Relaxed structures: I4/mmm La2O2Te(103) on F-43m InAs(110)

2 cells of La2O2Te(103) on 3 of InAs(110), with [010] along [1-10]; the film is strained by +4.7% and +1.6% in the plane and −2.2% along its normal. The learned potential PET-MAD placed the film on the substrate, for up to three pairs of terminations. DFT then relaxed up to 6 Å on each side of the interface, with the rest of the substrate held and the rest of the film rigid, and the same atoms of each slab alone.

The interface (33 As, 33 In, 28 La, 28 O and 14 Te atoms), relaxed in r2SCAN+rVV10:
136
Lattice="4.3047 0 0 0 18.2631 0 0 0 56" pbc="T T F"
As 2.158 1.722 6.65
As 2.158 7.81 6.65
As 2.158 13.897 6.65
In 0.003 0.433 7.382
In 0.003 6.521 7.382
In 0.003 12.609 7.382
In 2.162 3.034 8.961
In 2.162 9.122 8.961
In 2.162 15.209 8.961
As 0.009 4.554 9.084
As 0.009 10.642 9.084
As 0.009 16.73 9.084
In 0.003 0.021 11.236
As 2.156 1.553 11.177
In 0.003 6.109 11.236
As 2.156 7.641 11.177
In 0.003 12.197 11.236
As 2.156 13.728 11.177
In 2.152 3.044 13.353
As 0 4.566 13.353
In 2.152 9.132 13.353
As 0 10.653 13.353
In 2.152 15.219 13.353
As 0 16.741 13.353
In 0 0 15.505
As 2.152 1.522 15.505
In 0 6.088 15.505
As 2.152 7.61 15.505
In 0 12.175 15.505
As 2.152 13.697 15.505
In 2.152 3.044 17.658
As 0 4.566 17.658
In 2.152 9.132 17.658
As 0 10.653 17.658
In 2.152 15.219 17.658
As 0 16.741 17.658
In 0 0 19.81
As 2.152 1.522 19.81
In 0 6.088 19.81
As 2.152 7.61 19.81
In 0 12.175 19.81
As 2.152 13.697 19.81
In 2.152 3.044 21.962
As 0 4.566 21.962
In 2.152 9.132 21.962
As 0 10.653 21.962
In 2.152 15.219 21.962
As 0 16.741 21.962
In 4.26 12.218 24.049
As 2.161 1.51 24.124
In 0.02 6.058 24.134
As 2.169 7.561 24.059
As 2.124 13.758 24.149
In 0.019 18.248 24.143
As 4.144 10.521 26.064
In 2.172 3.081 26.242
In 1.954 9.01 26.229
As 4.289 4.592 26.318
In 2.296 15.241 26.356
As 0.149 16.782 26.397
In 0.191 12.486 27.663
In 0.366 0.343 28.312
In 3.843 6.234 28.386
As 2.497 1.844 28.537
As 1.695 7.739 28.459
As 2.343 13.701 28.53
O 0.513 0.084 30.525
O 2.987 9.772 30.747
Te 3.22 5.371 31.116
La 0.638 2.495 31.211
La 0.812 8.936 31.246
La 2.913 11.985 31.267
La 2.713 17.642 31.362
Te 0.58 14.858 31.453
O 2.784 1.64 32.014
O 0.779 11.145 31.976
O 0.698 3.168 33.456
O 2.881 12.367 33.575
La 0.702 5.485 34.091
Te 2.83 8.442 34.131
La 2.851 14.654 34.135
Te 0.675 17.688 34.209
La 2.829 2.363 34.286
La 0.733 11.562 34.318
O 2.855 4.668 34.886
O 0.707 13.809 34.972
O 0.701 6.106 36.406
O 2.853 15.238 36.406
La 0.7 8.376 37.045
La 2.853 17.508 37.045
Te 0.702 2.27 37.123
Te 2.855 11.401 37.123
La 2.853 5.287 37.205
La 0.701 14.419 37.205
O 2.851 7.564 37.847
O 0.699 16.695 37.847
O 0.701 8.975 39.332
O 2.853 18.107 39.332
La 2.853 2.114 39.971
Te 0.702 5.138 40.049
La 0.7 11.245 39.971
Te 2.855 14.27 40.049
La 2.853 8.156 40.13
La 0.701 17.288 40.13
O 0.699 1.301 40.773
O 2.851 10.433 40.773
O 2.853 2.712 42.258
O 0.701 11.844 42.258
La 2.853 4.982 42.897
La 0.7 14.114 42.897
Te 0.702 8.007 42.975
Te 2.855 17.139 42.975
La 0.701 1.893 43.056
La 2.853 11.025 43.056
O 0.699 4.17 43.699
O 2.851 13.302 43.699
O 2.852 5.561 45.16
O 0.7 14.693 45.16
La 2.848 7.804 45.752
La 0.696 16.935 45.752
Te 2.857 1.754 45.933
Te 0.705 10.886 45.933
La 0.697 4.701 46.005
La 2.85 13.832 46.005
O 0.698 7.027 46.554
O 2.85 16.159 46.554
O 2.849 8.361 48.087
O 0.697 17.492 48.087
La 0.686 1.425 48.753
Te 2.842 4.703 48.801
La 0.695 7.487 48.794
La 2.838 10.557 48.753
Te 0.69 13.834 48.801
La 2.847 16.619 48.794
O 2.854 0.622 49.396
O 0.701 9.754 49.396

The strained slab of I4/mmm La2O2Te(103) alone (28 La, 28 O and 14 Te atoms), relaxed in r2SCAN+rVV10:
70
Lattice="4.3047 0 0 0 18.2631 0 0 0 32" pbc="T T F"
O 0.712 0.398 6.627
O 2.867 9.53 6.627
La 0.71 2.658 7.249
Te 2.862 5.475 7.239
La 2.866 11.79 7.249
Te 0.714 14.607 7.24
La 0.711 8.713 7.289
La 2.857 17.845 7.29
O 2.862 1.787 7.951
O 0.714 10.918 7.952
O 0.711 3.13 9.494
O 2.866 12.261 9.494
La 0.712 5.457 10.037
La 2.866 14.588 10.037
Te 2.868 8.448 10.117
Te 0.713 17.58 10.117
La 2.864 2.35 10.294
La 0.714 11.482 10.294
O 2.865 4.61 10.892
O 0.714 13.741 10.892
O 0.714 6.027 12.356
O 2.866 15.159 12.356
La 0.713 8.297 12.995
La 2.866 17.429 12.995
Te 0.716 2.191 13.073
Te 2.868 11.322 13.073
La 2.867 5.208 13.155
La 0.714 14.34 13.155
O 2.865 7.485 13.797
O 0.712 16.616 13.797
O 0.714 8.896 15.282
O 2.866 18.027 15.282
La 2.866 2.034 15.921
La 0.713 11.166 15.921
Te 0.716 5.059 15.999
Te 2.868 14.191 15.999
La 2.867 8.077 16.081
La 0.714 17.209 16.081
O 0.712 1.222 16.723
O 2.865 10.354 16.723
O 2.866 2.633 18.208
O 0.714 11.765 18.208
La 2.866 4.903 18.847
La 0.713 14.035 18.847
Te 0.716 7.928 18.925
Te 2.868 17.06 18.925
La 0.714 1.814 19.006
La 2.867 10.946 19.006
O 0.712 4.091 19.649
O 2.865 13.222 19.649
O 2.865 5.482 21.11
O 0.713 14.614 21.11
La 2.861 7.725 21.702
La 0.709 16.856 21.702
Te 2.87 1.675 21.883
Te 0.718 10.807 21.883
La 0.71 4.622 21.956
La 2.863 13.753 21.956
O 0.711 6.948 22.504
O 2.864 16.08 22.504
O 2.862 8.282 24.037
O 0.71 17.413 24.037
La 0.699 1.346 24.703
La 0.708 7.408 24.744
La 2.851 10.477 24.703
La 2.86 16.54 24.744
Te 2.855 4.623 24.751
Te 0.703 13.755 24.751
O 2.867 0.543 25.346
O 0.714 9.674 25.346
